Relaxed structures: In0.0625Al0.125Ga0.8125As/GaAs0.8125P0.1875 on GaAs(001)

Each layer is strained to the substrate's lattice, and an alloy is one quasirandom cell.

A superlattice of the two layers (Al2As44Ga44In2P4), relaxed in r2SCAN:
96
Lattice="7.9917 0 0 0 7.9917 0 0 0 33.8405" pbc="T T T"
Ga 0 3.999 0.732
Ga 3.996 4.042 0.72
Ga 3.996 7.941 0.724
In 0 7.989 0.735
As 2.002 4.004 2.149
As 5.99 4.005 2.149
As 2.092 7.981 2.233
As 5.899 7.981 2.234
Ga 2.022 2.015 3.587
Ga 5.97 2.016 3.587
Ga 2.011 5.973 3.605
Ga 5.982 5.974 3.607
As 0 1.995 4.983
As 3.996 2.011 5.022
As 0.002 5.995 5.005
As 3.995 5.98 5.024
Al 7.99 0.003 6.418
Ga 0 3.992 6.411
Ga 3.996 3.996 6.422
Ga 3.995 7.991 6.424
As 1.996 0.002 7.841
As 5.995 0.003 7.842
As 2.01 3.994 7.82
As 5.982 3.989 7.821
Ga 2.018 2.012 9.248
Al 5.976 2.009 9.247
Ga 2.016 5.98 9.242
Ga 5.976 5.978 9.239
As 7.99 2.089 10.606
As 0 5.909 10.608
As 3.998 1.996 10.695
As 3.996 5.996 10.693
In 0.001 0.003 12.122
Ga 3.993 0.001 12.126
Ga 0.002 3.998 12.106
Ga 3.994 3.996 12.113
As 1.997 3.997 13.535
As 5.995 3.996 13.533
As 2.089 0.003 13.631
As 5.902 0.004 13.629
Ga 2.012 2.022 14.992
Ga 5.979 2.022 14.992
Ga 2.017 5.973 14.986
Ga 5.975 5.973 14.984
As 0 2.004 16.394
As 3.996 2.024 16.417
As -0.001 5.992 16.373
As 3.996 5.97 16.415
Ga 3.996 0.001 17.796
Ga 0 4.009 17.806
Ga 3.996 3.997 17.842
Ga 0 7.982 17.798
As 1.992 4.007 19.229
As 5.999 4.007 19.229
As 2.001 7.983 19.211
As 5.991 7.983 19.211
Ga 1.993 1.995 20.611
Ga 5.999 1.995 20.611
Ga 2.036 5.998 20.65
Ga 5.955 5.998 20.65
As 0 1.996 22.028
As 3.996 1.997 22.002
As 0 5.997 22.027
P 3.996 5.995 22.002
Ga 0 3.999 23.435
Ga 3.996 4.042 23.364
Ga 3.996 7.946 23.364
Ga 0 7.99 23.435
As 2.022 4.003 24.809
As 5.969 4.003 24.809
As 2.021 7.985 24.804
As 5.971 7.985 24.804
Ga 2.052 1.994 26.209
Ga 5.939 1.994 26.209
Ga 2.045 5.998 26.22
Ga 5.947 5.998 26.22
As 0 1.995 27.58
P 3.996 1.988 27.567
As 0 5.996 27.58
P 3.996 6.003 27.568
Ga 3.996 0 28.903
Ga 3.996 3.995 28.857
Ga 0 4.002 28.984
Ga 0 7.984 28.994
As 2.048 4.003 30.322
As 5.944 4.003 30.322
As 2.027 7.983 30.363
As 5.965 7.983 30.363
Ga 2.036 2.015 31.733
Ga 5.956 2.015 31.733
Ga 2.076 5.974 31.77
Ga 5.916 5.974 31.77
As 0 2.089 33.072
As 0 5.901 33.069
As 3.996 1.996 33.194
P 3.996 5.991 33.185
